Relaxed structures from a DFT study of P on In's site near the interface of Al2O3 on In-terminated InP(001)

They can include metastable forms and reference structures, such as a clean host or a free molecule. Learned potentials proposed many of the starting structures, and made any amorphous part.

A periodic cell (Al116H4In111O196P97), relaxed in HSE06:
524
Lattice="11.8136 11.8136 0 -11.8136 11.8136 0 0.3338 0.4991 31.6408" pbc="T T T"
In -5.382 5.694 0.018
In -5.376 17.508 0.016
In -2.82 3.046 0.148
O -3.966 10.822 0.078
O 7.87 10.811 0.102
In -11.3 11.944 0.065
In 0.494 11.94 0.072
In 2.764 3.303 0.227
In -0.327 6.317 0.185
In -2.835 14.87 0.163
In 2.73 15.125 0.233
In -0.324 18.113 0.173
In 6.074 11.836 0.433
In -5.759 11.851 0.396
In -2.917 9.225 0.872
In 8.918 9.214 0.897
In -8.881 9.097 0.977
In 2.926 9.099 0.988
P 4.512 4.746 1.567
P 4.505 16.553 1.566
P -1.529 4.647 1.697
P -4.415 13.58 1.698
P 7.415 13.582 1.704
P -1.535 16.465 1.706
P 1.537 1.712 1.815
P -4.505 7.48 1.768
P 7.31 7.478 1.775
P 1.522 13.523 1.823
P 1.356 19.239 1.842
P 1.354 7.428 1.853
P -1.204 10.767 1.854
P 10.629 10.767 1.86
P -7.268 10.642 2.03
P 4.54 10.639 2.045
In -5.923 15.078 3.149
In 5.893 15.078 3.148
In 0.006 3.199 3.182
In 3.053 6.078 3.22
In -2.865 12.117 3.204
In 8.96 12.115 3.208
In -0.004 15.011 3.191
In 3.052 17.892 3.219
In -2.971 6.095 3.252
In 0.024 9.119 3.315
In -2.976 17.907 3.264
In 0.035 20.926 3.319
In -5.845 8.993 3.356
In 5.966 8.989 3.365
In -8.847 12.142 3.376
In 2.96 12.147 3.383
P -1.457 1.786 4.745
P -4.444 4.649 4.737
P 1.526 4.635 4.688
P -1.471 7.593 4.718
P -4.335 10.577 4.688
P 7.479 10.577 4.69
P -7.298 13.599 4.746
P -1.467 13.592 4.748
P 4.517 13.597 4.746
P 1.526 16.446 4.688
P -4.45 16.458 4.744
P -1.469 19.404 4.722
P -7.404 7.597 4.777
P 4.405 7.594 4.784
P -10.277 10.572 4.792
P 1.528 10.571 4.792
In 0.013 0.265 6.191
In -2.941 3.218 6.225
In 2.984 3.203 6.216
In -5.883 6.139 6.223
In 0.053 6.139 6.168
In 5.923 6.134 6.229
In -2.908 9.101 6.203
In 8.903 9.097 6.204
In -5.837 12.05 6.171
In 5.972 12.047 6.176
In 0.008 12.075 6.196
In -2.949 15.024 6.23
In 2.986 15.013 6.218
In 0.053 17.945 6.17
In -8.825 9.109 6.266
In 2.98 9.109 6.269
P 1.499 1.73 7.683
P -1.444 4.701 7.68
P 4.441 4.676 7.708
P -4.407 7.645 7.679
P 1.484 7.623 7.699
P 7.402 7.637 7.68
P -7.328 10.605 7.687
P -1.453 10.588 7.685
P 4.478 10.597 7.694
P 10.362 10.591 7.673
P -4.405 13.526 7.7
P 1.502 13.532 7.683
P 7.411 13.534 7.688
P -1.444 16.498 7.678
P 4.451 16.489 7.697
P 1.492 19.432 7.688
In -2.921 17.981 9.147
In 0.01 20.921 9.144
In 0.023 3.213 9.155
In -2.916 6.185 9.156
In 2.969 6.158 9.169
In -5.876 9.117 9.168
In 0.008 9.112 9.167
In 5.93 9.104 9.173
In -8.837 12.067 9.152
In -2.925 12.056 9.171
In 2.973 12.06 9.168
In 8.886 12.059 9.154
In -5.883 15.015 9.164
In 0.024 15.011 9.156
In 5.942 15.023 9.16
In 2.978 17.965 9.157
P -4.402 4.718 10.63
P 1.471 4.715 10.647
P 7.414 10.582 10.633
P -1.445 13.532 10.646
P 4.463 13.547 10.622
P -7.376 13.556 10.638
P 10.35 13.553 10.627
P -4.405 16.51 10.629
P 1.487 16.51 10.626
P -1.447 19.444 10.637
P 4.464 19.431 10.629
P 1.47 22.414 10.616
P 4.457 7.609 10.654
P -1.462 7.654 10.67
P -4.408 10.591 10.653
P 1.461 10.6 10.65
In 2.924 20.885 12.04
In -2.918 3.249 12.092
In 2.956 3.233 12.086
In -5.861 6.183 12.148
In -2.946 9.123 12.148
In 2.932 9.084 12.071
In 8.875 9.093 12.1
In -5.885 12.091 12.103
In 5.962 12.094 12.093
In 11.791 12.056 12.112
In 2.983 15.039 12.066
In -2.903 15.051 12.088
In 0.022 17.972 12.13
In 0.007 6.177 12.16
In 5.948 6.15 12.151
In -0.014 12.057 12.181
P 1.402 1.83 13.54
P -7.42 10.566 13.461
P 4.441 10.565 13.466
P 4.447 4.648 13.621
P -1.479 4.706 13.64
P 7.465 7.602 13.626
P 1.466 7.677 13.642
P 10.312 10.568 13.596
P -4.393 13.598 13.558
P 1.508 13.598 13.551
P 7.437 13.598 13.559
P -1.432 16.481 13.612
P 4.459 16.484 13.57
P 1.488 19.462 13.607
P -4.384 7.652 13.666
P -1.566 10.622 13.683
In -8.954 12.047 14.817
In 5.963 9.189 14.949
In 3.017 12.08 14.911
In 2.96 6.15 15.047
In -5.922 9.21 15.002
In 2.976 17.946 15.037
In -0.098 9.1 15.128
In 8.886 12.122 15.054
In 0.055 15.024 15.111
In 5.924 15.014 15.062
In -5.801 15.053 15.091
In -2.874 17.919 15.149
In -0.086 20.851 15.089
In -0.049 3.23 15.157
In -2.92 6.145 15.191
In -2.988 12.22 15.177
P 4.577 7.607 16.424
P 1.387 10.779 16.379
P -7.322 13.296 16.352
P 4.633 13.301 16.444
P 4.546 19.401 16.443
P 1.335 22.554 16.365
P 7.25 10.783 16.457
P 1.486 4.739 16.594
P -4.804 10.943 16.554
P 10.366 13.488 16.649
P -1.374 13.559 16.618
P 7.386 16.42 16.639
P 1.556 16.51 16.573
P -1.43 7.583 16.747
P -4.344 16.426 16.66
P -1.34 19.286 16.711
In 2.929 9.131 17.427
In 8.792 9.132 17.518
In 2.967 21.007 17.461
In -3.17 9.238 17.561
P -6.923 11.556 17.692
In -8.87 14.784 17.656
In 3.041 14.76 17.661
In 6.313 6.466 17.921
In -5.568 6.445 17.982
In 0.277 0.441 18.166
In 0.275 12.306 18.167
In 8.783 14.816 18.159
In -2.743 15.005 18.242
O 1.481 19.732 18.348
O 1.455 7.967 18.357
In 0.439 17.953 18.434
In 0.392 6.213 18.49
In 6.024 12.167 18.457
O -4.574 8.103 18.598
O 7.276 8.123 18.581
O 1.52 1.98 18.828
O 1.504 13.856 18.783
H -1.87 16.361 18.923
O 7.747 13.214 19.145
O -7.206 12.018 19.166
O -3.54 13.448 19.172
O -7.466 15.1 19.164
O 4.419 15.106 19.171
H -2.242 4.056 19.28
O -9.252 10.134 19.339
O 2.686 10.129 19.3
O 8.603 10.226 19.346
O -3.257 10.189 19.437
O 3.328 5.995 19.646
Al 1.3 9.023 19.742
O 3.406 17.79 19.684
O 5.623 10.247 19.811
O 4.306 12.478 19.759
Al 1.258 20.729 19.758
O 0.68 4.574 19.908
Al 7.119 9.29 19.914
O 0.733 16.416 19.917
O -5.785 17.646 19.921
Al 4.556 4.847 19.956
Al -4.735 9.195 20.006
O -0.405 9.333 20.02
Al 4.595 16.601 20.022
O 6.08 17.584 19.978
O -0.438 21.134 20.002
O -0.286 11.771 20.075
O 11.479 11.774 20.069
O -6.378 9.706 20.169
Al 1.123 14.733 20.249
Al 1.096 2.899 20.266
Al -7.845 10.561 20.339
Al -1.743 10.646 20.342
Al 10.066 10.629 20.321
Al 3.967 10.83 20.325
O -0.152 6.913 20.606
O -0.086 18.762 20.627
Al 4.356 14.017 20.76
Al -7.376 14.228 20.788
Al -3.767 13.252 20.866
O -0.441 2.449 21.002
Al 7.927 13.207 20.96
O -5.533 14.055 21.021
O -0.403 14.273 21.011
Al 3.037 6.797 21.13
O 2.22 8.314 21.093
O 6.223 13.957 21.137
O 2.256 20.112 21.111
O 2.586 14.721 21.247
Al 3.104 18.607 21.154
O 2.578 2.912 21.264
O 9.49 12.24 21.334
Al 0.384 5.474 21.388
O -4.552 8.092 21.416
O 7.117 8.212 21.371
O -2.249 12.233 21.374
Al 0.457 17.318 21.393
Al 6.157 6.694 21.511
Al -0.861 8.332 21.514
Al -0.896 20.131 21.499
Al -5.61 6.661 21.551
O 4.738 15.793 21.607
O -7.113 15.878 21.56
O -2.299 21.34 21.607
O -2.239 9.549 21.659
O 8.499 14.844 21.699
O -3.247 14.9 21.73
Al -0.445 12.587 21.795
Al 11.323 12.581 21.774
O -8.698 10.615 21.985
O 3.157 10.624 21.985
O -4.488 11.97 22.045
O -7.504 12.853 22.015
Al -1.596 3.232 22.134
O 2.051 5.646 22.119
O 4.498 6.894 22.119
O 7.275 11.924 22.144
Al -5.008 15.467 22.092
Al 6.663 15.45 22.142
O 2.113 17.448 22.143
Al -1.526 15.069 22.156
O 4.544 18.683 22.163
O -0.937 4.863 22.405
O 4.253 12.941 22.352
O -0.873 16.702 22.403
O -10.61 12.708 22.495
O -4.902 17.236 22.509
Al 2.995 4.101 22.599
Al 2.134 9.24 22.624
O 1.226 12.7 22.555
Al 3.045 15.868 22.605
O 6.896 17.202 22.582
O -2.001 19.171 22.624
Al 2.109 21.034 22.645
O -1.936 7.373 22.666
Al -3.335 8.531 22.711
Al 8.421 8.543 22.676
O 0.327 9.038 22.695
Al -5.85 12.843 22.691
O 0.293 20.829 22.678
Al -8.966 12.169 22.85
Al 5.926 12.847 22.822
Al -2.867 11.489 22.994
Al 8.92 11.482 23.005
Al 2.83 12.104 23.009
O 10.82 11.429 23.191
O -0.969 11.463 23.256
O -0.877 2.275 23.442
O -0.85 14.108 23.467
O -5.37 14.444 23.488
O 6.47 14.444 23.583
Al -1.586 17.819 23.643
Al -1.603 5.995 23.669
O 1.551 3.716 23.758
O 2.855 8.085 23.783
O 1.588 15.517 23.773
O 2.86 19.88 23.79
Al 0.982 2.021 23.908
O 4.094 4.746 23.852
O 8.502 9.948 23.86
O -3.315 9.968 23.869
O 4.122 16.532 23.888
Al 3.771 6.552 23.961
O 7.551 7.677 24.018
Al -0.06 10.201 23.995
Al 1.007 13.83 23.968
Al 3.801 18.347 23.971
Al -0.085 21.996 23.981
O -4.218 7.676 24.058
O -3.033 12.906 24.134
O 1.772 10.314 24.241
O 8.794 12.886 24.16
Al -4.576 17.787 24.209
Al -4.622 5.989 24.268
O 1.721 22.08 24.254
O -8.966 13.067 24.395
O -2.904 16.97 24.423
O -2.918 5.169 24.469
O -5.722 12.217 24.488
O -0.135 6.33 24.615
O 6.118 12.208 24.595
O 2.759 13.017 24.554
O -0.13 18.157 24.607
Al -4.548 13.529 24.736
Al 7.293 13.511 24.804
Al 1.133 5.08 24.884
O 5.244 6.796 24.888
Al 1.15 16.895 24.873
O 5.285 18.625 24.883
Al -1.569 13.425 25.092
Al 10.252 13.427 25.103
Al -3.671 8.942 25.303
Al 2.372 8.95 25.253
Al 8.134 8.93 25.294
Al 2.36 20.74 25.257
O 0.24 1.38 25.375
O 2.574 5.924 25.389
O -0.841 9.544 25.425
O 0.219 13.235 25.429
Al -6.828 16.442 25.381
Al 4.998 16.361 25.408
O 6.741 16.549 25.439
O -5.072 16.558 25.376
O 2.583 17.738 25.398
O -0.863 21.35 25.42
O 6.324 9.541 25.599
O -5.491 9.553 25.587
O -2.388 7.575 25.778
O -2.417 19.372 25.753
Al -3.341 4.106 25.915
Al -0.483 7.746 25.89
Al -3.349 15.915 25.894
Al -0.488 19.556 25.885
O -1.637 3.292 25.984
Al -5.78 11.242 25.989
Al -8.143 13.234 25.982
O -1.661 15.109 25.988
Al -6.436 8.148 26.061
Al 5.373 8.136 26.065
Al 6.051 11.221 26.073
Al 3.658 13.198 26.075
O -7.25 14.816 26.093
O 4.569 14.769 26.147
O -4.056 14.285 26.192
O 7.793 14.283 26.244
O 1.219 8.295 26.384
O 3.699 8.733 26.367
O 1.208 20.097 26.396
O 3.695 20.536 26.369
O 1.004 4.264 26.459
O -2.12 12.261 26.478
O 9.709 12.263 26.5
O 0.997 16.083 26.457
O -7.279 11.837 26.668
O 4.546 11.811 26.756
O -3.25 9.707 26.903
O 8.56 9.704 26.894
Al -1.575 10.505 26.886
Al 10.239 10.499 26.887
Al 0.727 0.954 26.973
O 4.467 5.334 27.028
Al 0.72 12.778 27.01
O 4.469 17.126 27.031
Al 2.586 5.076 27.143
Al 2.585 16.884 27.149
O -0.738 6.517 27.218
O -9.444 13.254 27.229
Al -0.44 15.385 27.241
O -0.76 18.336 27.21
Al -2.524 18.441 27.242
O 0.228 22.971 27.24
Al -0.431 3.576 27.251
Al -2.501 6.625 27.252
O -5.28 7.449 27.263
O 6.53 7.441 27.263
O 0.215 11.166 27.252
O 2.361 13.235 27.319
O -4.922 12.068 27.356
O 6.912 12.071 27.42
O -3.214 16.848 27.429
O -3.184 5.029 27.453
Al -3.433 13.086 27.555
Al 8.4 13.091 27.599
Al 2.57 8.075 27.753
Al 2.57 19.877 27.756
Al 4.78 15.448 27.904
Al -7.031 15.453 27.864
O -0.287 1.973 28.034
O 1.906 6.412 28.117
O -0.307 13.796 28.055
O 1.901 18.218 28.122
O 3.044 3.775 28.349
Al 5.522 6.318 28.286
Al -4.167 8.841 28.257
Al 7.641 8.848 28.256
Al 5.528 18.128 28.278
O -1.016 9.409 28.422
O 3.039 15.592 28.374
O -1.02 21.229 28.419
Al -6.455 12.166 28.483
Al 5.363 12.169 28.541
Al 0.257 6.115 28.576
O 4.128 7.545 28.551
O 6.084 9.671 28.648
O -6.957 13.878 28.583
O 4.858 13.883 28.641
O -5.689 16.428 28.64
Al 0.245 17.931 28.563
O 4.132 19.349 28.55
O -2.988 7.456 28.671
O -5.719 9.671 28.655
O -3.296 14.477 28.715
O 6.135 16.429 28.651
O -2.994 19.275 28.665
O -0.153 4.41 28.829
Al 0.382 10.361 28.782
O 8.54 14.483 28.759
O -0.172 16.229 28.82
Al 0.392 22.166 28.771
O 1.976 9.522 28.855
Al -8.775 13.722 28.88
Al 3.038 13.729 28.947
Al -3.965 16.051 28.903
Al 7.859 16.057 28.919
O 1.979 21.322 28.856
O -2.64 12.118 29.019
O 9.198 12.124 29.047
O -8.151 11.926 29.265
O 3.669 11.94 29.341
Al -1.194 13.026 29.415
Al 10.658 13.021 29.413
Al -6.654 8.542 29.574
Al 5.153 8.547 29.579
Al -1.813 8.389 29.677
Al -1.817 20.204 29.674
O -0.35 7.093 29.827
O -3.339 9.533 29.759
O 8.471 9.538 29.754
O -0.356 18.91 29.817
Al -8.799 10.5 29.946
O -0.06 11.703 29.909
O -0.033 23.507 29.903
O -5.728 7.071 29.95
O 6.079 7.073 29.953
Al 3.003 10.499 29.965
Al -3.816 11.193 29.959
Al 8.019 11.199 29.984
O -5.401 12.04 29.985
O 6.428 12.03 30.026
O 1.732 2.125 30.11
O 1.707 13.95 30.147
Al 0.572 3.472 30.175
Al 0.537 15.29 30.175
O -3.718 4.813 30.634
O -3.724 16.62 30.62
O -0.91 2.473 30.722
O -7.658 9.373 30.706
O 4.147 9.369 30.716
O -0.947 14.296 30.721
H -7.528 14.821 30.871
H 4.244 14.843 30.861
O 1.288 4.707 31.201
O 1.25 16.532 31.203
O -1.451 8.441 31.43
O 2.095 10.838 31.424
O -9.686 10.857 31.413
O -1.456 20.246 31.428
